Relaxed structures from a DFT study of a proton bound to O at the 180° domain wall on (21-30) in wurtzite ZnO

They can include metastable forms and reference structures, such as a clean host or a free molecule. Learned potentials proposed many of the starting structures, and made any amorphous part.

The defect with the wall at one place (HO108Zn108, charge +1), relaxed in r2SCAN+rVV10:
217
Lattice="10.3901 0 0 0 8.5351 0 -0.0003 3.0373 28.6637" pbc="T T T"
O 2.843 0.244 0.395
O 8.039 0.242 0.391
Zn 4.87 0.256 0.419
Zn 10.066 0.255 0.413
Zn 2.273 2.05 0.775
Zn 7.471 2.048 0.773
O 0.246 2.064 0.758
O 5.444 2.063 0.764
O 2.841 5.739 1.467
Zn 4.865 5.743 1.491
O 8.037 5.738 1.465
Zn 10.061 5.742 1.488
O 0.268 7.564 1.798
Zn 2.24 7.56 1.797
O 5.464 7.564 1.801
Zn 7.437 7.559 1.795
O 2.865 2.687 2.509
Zn 4.835 2.686 2.512
O 8.061 2.686 2.508
Zn 10.031 2.686 2.51
O 0.269 4.509 2.859
Zn 2.239 4.513 2.857
O 5.464 4.509 2.86
Zn 7.435 4.513 2.856
O 2.864 8.175 3.556
Zn 4.833 8.178 3.567
O 8.059 8.175 3.555
Zn 10.028 8.177 3.565
O 0.268 1.466 3.914
Zn 2.237 1.464 3.919
O 5.463 1.466 3.915
Zn 7.433 1.463 3.918
O 2.865 5.123 4.615
Zn 4.834 5.123 4.622
O 8.06 5.123 4.614
Zn 10.029 5.123 4.621
O 0.268 6.951 4.96
Zn 2.24 6.952 4.96
O 5.464 6.95 4.96
Zn 7.435 6.952 4.96
O 2.866 2.075 5.674
Zn 4.837 2.074 5.675
O 8.061 2.074 5.674
Zn 10.032 2.074 5.675
O 0.268 3.902 6.02
Zn 2.237 3.903 6.014
O 5.463 3.902 6.02
Zn 7.432 3.902 6.014
O 2.865 7.559 6.721
Zn 4.835 7.561 6.716
O 8.06 7.558 6.721
Zn 10.03 7.561 6.717
O 0.267 0.85 7.078
Zn 2.235 0.848 7.069
O 5.462 0.849 7.077
Zn 7.431 0.847 7.069
O 2.866 4.516 7.775
Zn 4.837 4.512 7.778
O 8.061 4.516 7.775
Zn 10.032 4.512 7.778
O 0.267 6.338 8.127
Zn 2.237 6.339 8.126
O 5.463 6.338 8.125
Zn 7.433 6.339 8.127
O 2.865 1.462 8.835
Zn 4.838 1.466 8.836
O 8.061 1.461 8.835
Zn 10.033 1.466 8.838
Zn 2.268 3.284 9.147
Zn 7.464 3.283 9.147
O 0.244 3.286 9.169
O 5.44 3.286 9.167
O 2.842 6.96 9.876
Zn 4.869 6.975 9.859
O 8.038 6.958 9.878
Zn 10.065 6.974 9.863
O 0.244 8.781 10.24
Zn 2.271 8.77 10.219
O 5.443 8.781 10.234
Zn 7.47 8.769 10.219
Zn 0.276 3.908 11.019
O 2.305 3.896 11.022
Zn 5.472 3.908 11.016
O 7.501 3.894 11.022
Zn 2.877 5.702 11.371
O 4.905 5.718 11.376
Zn 8.072 5.7 11.375
O 10.101 5.718 11.383
Zn 0.285 9.397 12.091
O 2.311 9.39 12.09
Zn 5.481 9.397 12.084
O 7.508 9.389 12.092
Zn 2.917 2.674 12.398
O 4.89 2.683 12.426
Zn 8.113 2.674 12.4
O 10.086 2.684 12.431
Zn 0.333 6.338 13.108
O 2.302 6.339 13.132
Zn 5.526 6.339 13.101
O 7.496 6.337 13.135
Zn 2.928 8.166 13.456
O 4.899 8.162 13.477
Zn 8.125 8.163 13.458
O 10.095 8.16 13.488
Zn 0.348 3.299 14.169
O 2.316 3.29 14.186
Zn 5.538 3.295 14.165
O 7.507 3.291 14.187
Zn 2.946 5.114 14.513
O 4.916 5.121 14.533
Zn 8.139 5.114 14.519
O 10.109 5.123 14.544
Zn 0.348 8.783 15.216
O 2.316 8.777 15.242
Zn 5.562 8.783 15.198
O 7.529 8.772 15.248
Zn 2.952 2.068 15.571
O 4.925 2.065 15.588
Zn 8.148 2.071 15.568
O 10.119 2.074 15.591
Zn 0.356 5.733 16.277
O 2.324 5.729 16.291
Zn 5.576 5.731 16.26
O 7.544 5.731 16.306
Zn 2.965 7.548 16.603
O 4.932 7.553 16.613
Zn 8.168 7.558 16.637
O 10.14 7.567 16.668
Zn 0.356 2.688 17.328
O 2.328 2.677 17.35
Zn 5.587 2.685 17.313
O 7.554 2.679 17.357
Zn 2.966 4.501 17.66
O 4.934 4.506 17.665
Zn 8.172 4.511 17.695
O 10.145 4.523 17.723
Zn 0.492 8.25 18.319
Zn 5.48 8.254 18.315
O 2.442 8.165 18.418
O 7.502 8.188 18.391
Zn 2.976 10.037 18.768
Zn 8.18 9.999 18.761
O 10.154 9.995 18.767
O 4.947 10.052 18.774
Zn 0.485 5.014 19.45
Zn 5.475 4.998 19.443
O 2.437 5.123 19.469
O 7.498 5.078 19.462
Zn 7.351 6.944 19.826
O 0 6.96 19.828
Zn 3.065 6.95 19.827
O 5.099 6.955 19.828
H 9.424 6.975 19.824
Zn 0.365 10.6 20.54
O 2.335 10.604 20.529
Zn 5.601 10.598 20.545
O 7.568 10.597 20.528
Zn 2.973 3.883 20.915
O 4.941 3.878 20.915
Zn 8.177 3.899 20.887
O 10.15 3.911 20.873
O 2.434 7.551 21.583
O 7.503 7.565 21.619
Zn 0.485 7.596 21.713
Zn 5.482 7.593 21.721
O 10.147 9.38 21.946
Zn 2.969 9.419 21.961
O 4.937 9.424 21.96
Zn 8.174 9.388 21.957
O 2.331 4.501 22.647
O 7.547 4.509 22.632
Zn 0.362 4.506 22.661
Zn 5.579 4.496 22.676
Zn 2.964 6.311 23.043
O 4.931 6.311 23.039
Zn 8.167 6.331 23.016
O 10.14 6.345 22.991
Zn 0.353 10.007 23.739
O 2.324 9.992 23.707
Zn 5.562 10.009 23.75
O 7.532 9.992 23.7
O 10.116 3.297 24.05
Zn 2.955 3.285 24.074
O 4.924 3.294 24.065
Zn 8.147 3.289 24.065
Zn 0.344 6.947 24.793
O 2.314 6.943 24.762
Zn 5.558 6.945 24.809
O 7.525 6.94 24.754
Zn 2.948 8.767 25.127
O 4.917 8.77 25.113
Zn 8.142 8.769 25.126
O 10.11 8.774 25.111
Zn 0.336 3.898 25.838
O 2.306 3.901 25.808
Zn 5.53 3.901 25.849
O 7.501 3.899 25.803
Zn 2.93 5.723 26.196
O 4.9 5.724 26.18
Zn 8.126 5.719 26.193
O 10.096 5.722 26.168
Zn 0.325 9.389 26.901
O 2.298 9.38 26.867
Zn 5.518 9.389 26.904
O 7.49 9.378 26.866
Zn 2.886 11.203 27.206
O 4.913 11.208 27.21
Zn 8.082 11.201 27.202
O 10.108 11.208 27.204
O 2.308 6.345 27.92
O 7.505 6.343 27.917
Zn 0.28 6.361 27.929
Zn 5.476 6.362 27.938
Zn 2.876 8.155 28.28
O 4.904 8.169 28.28
Zn 8.071 8.154 28.278
O 10.1 8.168 28.275

The defect with the wall at one place (HO108Zn108, charge +1), relaxed in r2SCAN+rVV10:
217
Lattice="10.3901 0 0 0 8.5351 0 -0.0003 3.0373 28.6637" pbc="T T T"
O 2.883 0.242 0.389
O 8.079 0.243 0.389
Zn 4.912 0.256 0.384
Zn 10.108 0.256 0.386
Zn 2.312 2.048 0.742
O 5.479 2.066 0.744
Zn 7.508 2.05 0.739
O 0.284 2.066 0.75
O 2.876 5.737 1.459
Zn 4.903 5.745 1.451
O 8.073 5.738 1.458
Zn 10.099 5.744 1.459
O 0.299 7.567 1.799
Zn 2.272 7.557 1.767
O 5.494 7.566 1.793
Zn 7.467 7.557 1.765
O 2.888 2.685 2.503
Zn 4.858 2.687 2.468
O 8.082 2.687 2.499
Zn 10.051 2.686 2.475
Zn 2.26 4.511 2.825
O 5.485 4.51 2.844
Zn 7.456 4.514 2.824
O 0.289 4.508 2.855
Zn 4.847 8.178 3.532
Zn 10.036 8.182 3.537
O 2.878 8.174 3.554
O 8.068 8.173 3.554
O 0.276 1.47 3.91
Zn 2.245 1.462 3.887
O 5.468 1.469 3.9
Zn 7.438 1.462 3.881
O 2.856 5.12 4.615
Zn 4.822 5.131 4.566
O 8.068 5.125 4.609
Zn 10.036 5.131 4.584
Zn 2.237 6.954 4.935
Zn 7.433 6.951 4.938
O 5.46 6.948 4.955
O 0.266 6.957 4.959
Zn 4.809 2.079 5.627
Zn 10.029 2.081 5.644
O 2.841 2.079 5.674
O 8.06 2.077 5.658
O 0.244 3.915 6.035
Zn 2.217 3.906 6.003
O 5.452 3.901 5.981
Zn 7.42 3.896 5.97
O 2.831 7.561 6.724
Zn 4.798 7.568 6.681
O 8.057 7.56 6.717
Zn 10.029 7.571 6.696
Zn 7.42 0.849 7.027
O 5.451 0.853 7.033
O 0.24 0.871 7.09
Zn 2.213 0.858 7.062
Zn 4.905 4.601 7.683
Zn 9.893 4.598 7.686
O 2.882 4.535 7.759
O 7.944 4.513 7.786
O 0.232 6.343 8.134
Zn 2.206 6.347 8.128
O 5.438 6.399 8.142
Zn 7.409 6.385 8.135
Zn 4.91 1.345 8.811
O 2.887 1.425 8.829
Zn 9.903 1.363 8.818
O 7.95 1.471 8.836
H 0.962 3.327 9.195
Zn 3.034 3.29 9.194
O 5.286 3.301 9.196
Zn 7.321 3.298 9.194
O 10.387 3.309 9.196
O 2.817 6.943 9.896
Zn 4.785 6.945 9.913
Zn 10.021 6.947 9.908
O 8.05 6.952 9.896
O 0.236 8.793 10.241
Zn 2.209 8.78 10.255
O 5.445 8.76 10.283
Zn 7.413 8.765 10.282
O 2.883 3.911 10.987
O 7.951 3.898 10.951
Zn 4.904 3.94 11.089
Zn 9.9 3.943 11.082
O 0.239 5.727 11.313
Zn 2.212 5.734 11.325
O 5.449 5.771 11.328
Zn 7.417 5.766 11.328
O 2.839 9.391 12
Zn 4.807 9.378 12.043
O 8.055 9.382 12.015
Zn 10.023 9.388 12.029
O 0.246 2.691 12.359
Zn 2.218 2.678 12.384
O 5.455 2.657 12.407
Zn 7.422 2.657 12.411
O 2.853 6.338 13.067
O 8.062 6.338 13.075
Zn 4.823 6.356 13.117
Zn 10.033 6.354 13.107
O 0.27 8.179 13.418
Zn 2.238 8.17 13.433
O 5.462 8.176 13.432
Zn 7.431 8.166 13.441
O 2.861 3.286 14.122
O 8.072 3.289 14.13
Zn 4.828 3.291 14.177
Zn 10.041 3.293 14.161
O 0.275 5.12 14.479
Zn 2.244 5.115 14.494
O 5.468 5.117 14.48
Zn 7.438 5.114 14.494
O 2.885 8.78 15.171
Zn 4.856 8.783 15.216
O 8.08 8.782 15.176
Zn 10.05 8.78 15.206
O 0.29 2.068 15.536
O 5.486 2.071 15.547
Zn 2.26 2.066 15.56
Zn 7.456 2.069 15.563
O 2.895 5.724 16.233
O 8.088 5.726 16.235
Zn 4.868 5.736 16.271
Zn 10.061 5.735 16.268
Zn 2.304 7.548 16.569
Zn 7.499 7.549 16.573
O 0.278 7.554 16.571
O 5.473 7.554 16.578
O 2.881 2.689 17.285
Zn 4.91 2.708 17.306
O 8.078 2.691 17.287
Zn 10.105 2.707 17.297
O 0.286 4.515 17.643
Zn 2.314 4.5 17.646
O 5.481 4.516 17.647
Zn 7.51 4.501 17.648
Zn 0.32 8.174 18.445
O 2.347 8.161 18.422
Zn 5.516 8.174 18.45
O 7.542 8.163 18.425
Zn 2.915 9.967 18.805
O 4.941 9.982 18.795
Zn 8.113 9.969 18.806
O 10.14 9.983 18.79
Zn 0.325 5.125 19.519
O 2.349 5.122 19.496
Zn 5.521 5.127 19.522
O 7.544 5.123 19.498
Zn 2.949 6.943 19.826
O 4.921 6.948 19.832
Zn 8.145 6.944 19.828
O 10.118 6.948 19.829
Zn 0.355 10.604 20.541
O 2.325 10.605 20.539
Zn 5.55 10.605 20.543
O 7.52 10.606 20.54
Zn 2.951 3.897 20.887
O 4.921 3.893 20.891
Zn 8.146 3.897 20.888
O 10.117 3.893 20.89
Zn 0.357 7.561 21.596
O 2.326 7.559 21.586
Zn 5.552 7.561 21.598
O 7.521 7.559 21.587
Zn 2.952 9.382 21.949
O 4.922 9.385 21.946
Zn 8.148 9.383 21.95
O 10.118 9.385 21.945
O 2.325 4.507 22.645
O 7.52 4.507 22.646
Zn 0.356 4.507 22.652
Zn 5.551 4.507 22.653
Zn 2.95 6.335 22.991
O 4.921 6.334 22.992
Zn 8.145 6.336 22.991
O 10.117 6.335 22.991
Zn 0.352 9.993 23.706
O 2.324 9.994 23.705
Zn 5.548 9.993 23.706
O 7.519 9.994 23.705
Zn 2.953 3.286 24.045
Zn 8.148 3.287 24.045
O 4.922 3.286 24.051
O 10.117 3.286 24.051
Zn 0.355 6.945 24.748
Zn 5.55 6.946 24.747
O 2.325 6.943 24.752
O 7.52 6.943 24.752
Zn 2.954 8.767 25.1
O 4.923 8.769 25.108
Zn 8.149 8.767 25.1
O 10.118 8.769 25.11
Zn 0.353 3.897 25.809
O 2.323 3.9 25.806
Zn 5.548 3.897 25.809
O 7.518 3.901 25.806
Zn 2.951 5.724 26.158
O 4.921 5.723 26.156
Zn 8.147 5.724 26.157
O 10.117 5.723 26.158
Zn 0.351 9.386 26.869
O 2.323 9.381 26.866
Zn 5.547 9.386 26.867
O 7.519 9.381 26.866
Zn 2.92 11.203 27.178
O 4.944 11.206 27.198
Zn 8.116 11.204 27.178
O 10.14 11.206 27.2
O 2.345 6.343 27.909
O 7.541 6.345 27.907
Zn 0.319 6.359 27.894
Zn 5.515 6.36 27.89
Zn 8.113 8.155 28.25
Zn 2.914 8.153 28.25
O 4.941 8.165 28.265
O 10.14 8.166 28.271

The defect with the wall at one place (HO108Zn108, charge +1), relaxed in r2SCAN+rVV10:
217
Lattice="10.3901 0 0 0 8.5351 0 -0.0003 3.0373 28.6637" pbc="T T T"
O 2.862 0.246 0.391
O 8.057 0.245 0.39
Zn 4.889 0.255 0.398
Zn 10.085 0.255 0.398
O 0.264 2.064 0.752
Zn 2.292 2.052 0.758
O 5.46 2.064 0.752
Zn 7.488 2.052 0.756
O 2.861 5.739 1.462
Zn 4.887 5.741 1.471
O 8.057 5.739 1.461
Zn 10.082 5.74 1.471
O 0.286 7.563 1.793
Zn 2.259 7.559 1.779
O 5.482 7.564 1.791
Zn 7.455 7.559 1.779
O 2.882 2.687 2.503
Zn 4.853 2.686 2.492
O 8.078 2.686 2.503
Zn 10.048 2.685 2.492
Zn 2.256 4.513 2.84
Zn 7.452 4.513 2.84
O 0.286 4.508 2.855
O 5.481 4.508 2.853
Zn 4.848 8.178 3.544
Zn 10.044 8.177 3.548
O 2.879 8.176 3.55
O 8.075 8.175 3.551
O 0.282 1.466 3.909
Zn 2.252 1.464 3.901
O 5.477 1.466 3.907
Zn 7.447 1.463 3.9
O 2.879 5.123 4.61
Zn 4.848 5.123 4.602
O 8.074 5.122 4.61
Zn 10.043 5.122 4.605
Zn 2.252 6.952 4.941
O 5.477 6.951 4.949
Zn 7.449 6.951 4.943
O 0.28 6.95 4.956
O 2.877 2.074 5.67
Zn 4.848 2.073 5.657
O 8.072 2.073 5.669
Zn 10.044 2.072 5.659
O 0.279 3.901 6.016
Zn 2.248 3.902 5.997
O 5.473 3.901 6.012
Zn 7.442 3.901 5.996
O 2.874 7.56 6.714
Zn 4.844 7.564 6.691
O 8.069 7.558 6.716
Zn 10.039 7.563 6.7
Zn 2.247 0.848 7.055
Zn 7.436 0.846 7.052
O 0.278 0.85 7.077
O 5.468 0.851 7.075
O 2.874 4.515 7.771
Zn 4.845 4.509 7.759
O 8.069 4.515 7.768
Zn 10.038 4.512 7.761
O 0.274 6.338 8.121
Zn 2.243 6.339 8.104
O 5.471 6.337 8.107
Zn 7.441 6.336 8.11
O 2.872 1.462 8.835
Zn 4.846 1.469 8.826
O 8.068 1.456 8.828
Zn 10.039 1.467 8.823
Zn 2.265 3.282 9.129
Zn 7.478 3.279 9.131
O 0.241 3.29 9.171
O 5.455 3.288 9.158
Zn 4.865 6.991 9.818
Zn 10.069 6.978 9.843
O 8.049 6.948 9.873
O 2.841 6.965 9.867
O 0.241 8.786 10.243
Zn 2.268 8.774 10.211
O 5.457 8.781 10.233
Zn 7.486 8.762 10.206
Zn 0.28 3.915 11.011
O 2.305 3.896 11.014
Zn 5.503 3.916 10.996
O 7.529 3.892 11.02
Zn 2.893 5.694 11.34
O 4.917 5.721 11.339
Zn 8.095 5.699 11.368
O 10.125 5.733 11.395
Zn 0.28 9.406 12.086
O 2.307 9.387 12.091
Zn 5.52 9.402 12.073
O 7.545 9.382 12.085
Zn 2.928 2.667 12.369
O 4.899 2.683 12.389
Zn 8.133 2.673 12.399
O 10.109 2.704 12.45
Zn 0.457 6.423 13.033
Zn 5.453 6.432 13.025
O 2.408 6.337 13.139
O 7.471 6.363 13.104
Zn 2.944 8.206 13.486
O 4.917 8.222 13.506
Zn 8.151 8.17 13.477
O 10.124 8.165 13.5
Zn 0.462 3.2 14.175
Zn 5.452 3.176 14.168
O 7.474 3.245 14.178
O 2.415 3.298 14.189
Zn 3.048 5.122 14.545
O 5.081 5.131 14.546
Zn 7.333 5.111 14.533
O 10.37 5.141 14.56
H 9.405 5.165 14.601
Zn 0.352 8.776 15.268
O 2.32 8.775 15.255
Zn 5.588 8.772 15.272
O 7.553 8.767 15.25
Zn 2.955 2.057 15.633
O 4.925 2.051 15.637
Zn 8.162 2.071 15.603
O 10.136 2.086 15.595
O 2.435 5.724 16.306
O 7.5 5.733 16.326
Zn 0.489 5.773 16.441
Zn 5.477 5.764 16.437
Zn 2.965 7.594 16.683
O 4.933 7.594 16.684
Zn 8.167 7.558 16.675
O 10.14 7.552 16.67
Zn 0.357 2.679 17.383
O 2.326 2.672 17.372
Zn 5.574 2.667 17.396
O 7.543 2.68 17.354
Zn 8.165 4.504 17.731
O 10.138 4.519 17.712
Zn 2.964 4.481 17.764
O 4.931 4.483 17.758
O 2.324 8.166 18.429
O 7.534 8.165 18.418
Zn 0.354 8.182 18.458
Zn 5.565 8.181 18.468
Zn 2.954 9.993 18.801
O 4.925 10 18.788
Zn 8.146 9.997 18.791
O 10.117 10.005 18.775
Zn 0.348 5.117 19.514
O 2.319 5.119 19.483
Zn 5.563 5.116 19.528
O 7.531 5.116 19.471
O 4.923 6.943 19.833
Zn 8.146 6.947 19.849
O 10.117 6.947 19.831
Zn 2.951 6.945 19.851
O 2.318 10.606 20.539
O 7.513 10.604 20.533
Zn 0.348 10.604 20.557
Zn 5.542 10.606 20.567
Zn 2.943 3.898 20.908
O 4.913 3.897 20.899
Zn 8.138 3.895 20.903
O 10.108 3.895 20.889
Zn 0.345 7.557 21.61
O 2.316 7.557 21.591
Zn 5.537 7.556 21.613
O 7.508 7.556 21.588
O 4.909 9.382 21.949
O 10.105 9.383 21.943
Zn 2.938 9.384 21.962
Zn 8.134 9.384 21.957
O 2.309 4.51 22.648
O 7.506 4.509 22.643
Zn 0.339 4.508 22.664
Zn 5.535 4.508 22.671
Zn 2.936 6.337 23.012
O 4.906 6.335 23
Zn 8.131 6.337 23.01
O 10.102 6.335 22.997
Zn 0.334 9.992 23.718
O 2.306 9.994 23.706
Zn 5.53 9.992 23.722
O 7.502 9.993 23.703
Zn 2.934 3.286 24.06
O 4.903 3.285 24.055
Zn 8.13 3.286 24.057
O 10.098 3.286 24.05
Zn 0.335 6.946 24.766
O 2.305 6.944 24.758
Zn 5.531 6.947 24.768
O 7.501 6.944 24.756
Zn 2.933 8.769 25.116
O 4.902 8.77 25.113
Zn 8.129 8.769 25.114
O 10.097 8.77 25.11
Zn 0.33 3.897 25.822
O 2.3 3.901 25.807
Zn 5.525 3.897 25.825
O 7.496 3.901 25.805
Zn 2.929 5.724 26.175
O 4.899 5.722 26.163
Zn 8.124 5.723 26.174
O 10.094 5.722 26.161
Zn 0.327 9.386 26.883
O 2.299 9.382 26.869
Zn 5.522 9.386 26.885
O 7.495 9.382 26.868
Zn 2.893 11.205 27.192
O 4.919 11.206 27.201
Zn 8.089 11.205 27.191
O 10.114 11.206 27.2
O 2.321 6.346 27.913
O 7.516 6.346 27.912
Zn 0.293 6.357 27.909
Zn 5.489 6.358 27.909
Zn 2.89 8.155 28.265
O 4.918 8.165 28.272
Zn 8.086 8.155 28.264
O 10.113 8.165 28.271

The defect with the wall at one place (HO108Zn108, charge +1), relaxed in r2SCAN+rVV10:
217
Lattice="10.3901 0 0 0 8.5351 0 -0.0003 3.0373 28.6637" pbc="T T T"
O 2.865 0.246 0.39
O 8.06 0.246 0.389
Zn 4.892 0.255 0.397
Zn 10.087 0.255 0.399
O 0.267 2.064 0.75
O 5.463 2.064 0.747
Zn 2.294 2.053 0.754
Zn 7.49 2.054 0.753
O 2.865 5.74 1.461
Zn 4.89 5.741 1.47
O 8.06 5.74 1.461
Zn 10.085 5.74 1.473
O 0.29 7.564 1.794
Zn 2.262 7.559 1.779
O 5.486 7.563 1.79
Zn 7.458 7.56 1.779
O 2.886 2.689 2.499
Zn 4.856 2.688 2.486
O 8.082 2.689 2.498
Zn 10.052 2.688 2.489
Zn 2.26 4.514 2.842
Zn 7.457 4.514 2.842
O 0.29 4.51 2.857
O 5.486 4.509 2.852
O 2.884 8.176 3.55
Zn 4.853 8.177 3.543
O 8.08 8.176 3.549
Zn 10.049 8.177 3.549
O 0.287 1.467 3.904
Zn 2.256 1.465 3.896
O 5.482 1.466 3.899
Zn 7.452 1.465 3.894
O 2.884 5.124 4.611
Zn 4.853 5.124 4.601
O 8.08 5.124 4.612
Zn 10.049 5.125 4.608
Zn 2.257 6.953 4.942
O 5.483 6.951 4.949
Zn 7.455 6.953 4.943
O 0.286 6.953 4.96
Zn 4.853 2.074 5.646
O 2.883 2.077 5.662
O 8.079 2.077 5.66
Zn 10.049 2.075 5.652
O 0.285 3.902 6.019
Zn 2.255 3.903 6.001
O 5.481 3.9 6.009
Zn 7.451 3.902 6.002
O 2.881 7.561 6.716
Zn 4.852 7.562 6.694
O 8.077 7.564 6.716
Zn 10.049 7.564 6.709
Zn 2.253 0.853 7.048
Zn 7.444 0.855 7.045
O 0.284 0.857 7.071
O 5.475 0.853 7.063
Zn 4.847 4.512 7.748
O 2.877 4.512 7.775
O 8.073 4.51 7.775
Zn 10.041 4.515 7.76
O 0.276 6.341 8.131
Zn 2.244 6.337 8.098
O 5.477 6.337 8.108
Zn 7.447 6.337 8.097
O 2.876 1.465 8.825
Zn 4.848 1.462 8.809
O 8.073 1.469 8.818
Zn 10.041 1.47 8.813
O 0.271 3.297 9.19
Zn 2.24 3.287 9.157
O 5.479 3.287 9.165
Zn 7.449 3.29 9.168
Zn 4.841 6.971 9.838
O 8.073 6.943 9.88
O 2.872 6.96 9.875
Zn 10.045 6.954 9.88
O 0.237 8.781 10.226
Zn 2.261 8.776 10.191
O 5.462 8.774 10.211
Zn 7.488 8.769 10.184
O 2.846 3.902 10.919
Zn 4.867 3.919 10.88
O 8.051 3.914 10.932
Zn 10.078 3.946 10.917
Zn 2.317 5.72 11.249
Zn 7.453 5.719 11.241
O 0.285 5.748 11.302
O 5.422 5.735 11.255
Zn 5.509 9.4 12.05
Zn 0.263 9.414 12.064
O 2.292 9.381 12.076
O 7.537 9.382 12.068
Zn 2.883 2.646 12.406
O 4.91 2.666 12.401
Zn 8.088 2.662 12.426
O 10.119 2.699 12.456
Zn 5.371 6.419 13.048
O 2.42 6.333 13.143
Zn 0.401 6.433 13.102
O 7.483 6.367 13.107
Zn 2.923 8.201 13.475
O 4.899 8.223 13.493
Zn 8.131 8.165 13.463
O 10.108 8.183 13.499
Zn 0.433 3.207 14.172
Zn 5.441 3.175 14.165
O 7.461 3.246 14.185
O 2.39 3.298 14.196
Zn 3.027 5.121 14.542
O 5.063 5.126 14.546
Zn 7.33 5.119 14.512
O 10.343 5.146 14.588
H 9.384 5.171 14.702
O 2.31 8.778 15.25
O 7.543 8.77 15.243
Zn 0.342 8.788 15.269
Zn 5.578 8.775 15.258
Zn 2.946 2.056 15.636
O 4.914 2.051 15.639
Zn 8.153 2.068 15.609
O 10.125 2.094 15.605
O 2.436 5.725 16.312
O 7.501 5.727 16.316
Zn 5.478 5.763 16.433
Zn 0.499 5.783 16.469
Zn 2.965 7.598 16.676
O 4.932 7.594 16.674
Zn 8.158 7.556 16.664
O 10.133 7.558 16.669
Zn 0.353 2.683 17.389
O 2.321 2.674 17.375
Zn 5.569 2.665 17.395
O 7.537 2.68 17.358
Zn 8.159 4.505 17.729
O 10.133 4.522 17.72
Zn 2.966 4.481 17.767
O 4.932 4.484 17.756
O 2.321 8.166 18.424
O 7.531 8.162 18.412
Zn 0.351 8.185 18.457
Zn 5.563 8.181 18.461
Zn 2.951 9.992 18.802
O 4.921 9.998 18.788
Zn 8.143 9.994 18.791
O 10.113 10.007 18.778
Zn 0.346 5.119 19.521
O 2.317 5.12 19.485
Zn 5.561 5.117 19.528
O 7.529 5.117 19.471
Zn 2.949 6.947 19.847
O 4.921 6.944 19.828
Zn 8.144 6.948 19.846
O 10.115 6.95 19.831
O 2.317 10.606 20.54
O 7.511 10.603 20.532
Zn 0.346 10.604 20.56
Zn 5.54 10.606 20.565
Zn 2.942 3.897 20.909
O 4.912 3.896 20.898
Zn 8.136 3.894 20.902
O 10.106 3.894 20.893
Zn 0.344 7.558 21.61
O 2.315 7.557 21.588
Zn 5.536 7.557 21.609
O 7.507 7.556 21.585
O 4.908 9.382 21.948
O 10.103 9.383 21.945
Zn 2.938 9.384 21.962
Zn 8.132 9.383 21.957
O 2.308 4.51 22.648
O 7.505 4.509 22.642
Zn 0.338 4.508 22.666
Zn 5.534 4.508 22.67
Zn 2.935 6.337 23.01
O 4.906 6.335 22.997
Zn 8.13 6.337 23.007
O 10.101 6.335 22.996
Zn 0.334 9.993 23.719
O 2.305 9.994 23.706
Zn 5.53 9.992 23.721
O 7.502 9.993 23.703
Zn 2.934 3.286 24.059
O 4.903 3.285 24.053
Zn 8.129 3.286 24.056
O 10.098 3.286 24.052
Zn 0.335 6.947 24.765
O 2.305 6.945 24.756
Zn 5.531 6.947 24.765
O 7.501 6.944 24.753
Zn 2.934 8.769 25.116
O 4.903 8.77 25.112
Zn 8.129 8.769 25.114
O 10.098 8.77 25.111
Zn 0.33 3.897 25.823
O 2.301 3.902 25.807
Zn 5.526 3.897 25.823
O 7.497 3.901 25.805
Zn 2.93 5.724 26.173
O 4.9 5.723 26.159
Zn 8.125 5.724 26.171
O 10.095 5.723 26.16
Zn 0.328 9.386 26.884
O 2.3 9.382 26.869
Zn 5.524 9.387 26.884
O 7.496 9.382 26.867
Zn 2.895 11.205 27.192
O 4.92 11.206 27.2
Zn 8.091 11.205 27.19
O 10.116 11.206 27.201
O 2.322 6.347 27.91
O 7.518 6.348 27.909
Zn 0.295 6.358 27.907
Zn 5.49 6.359 27.906
Zn 2.892 8.156 28.265
O 4.92 8.165 28.27
Zn 8.088 8.156 28.264
O 10.116 8.165 28.272
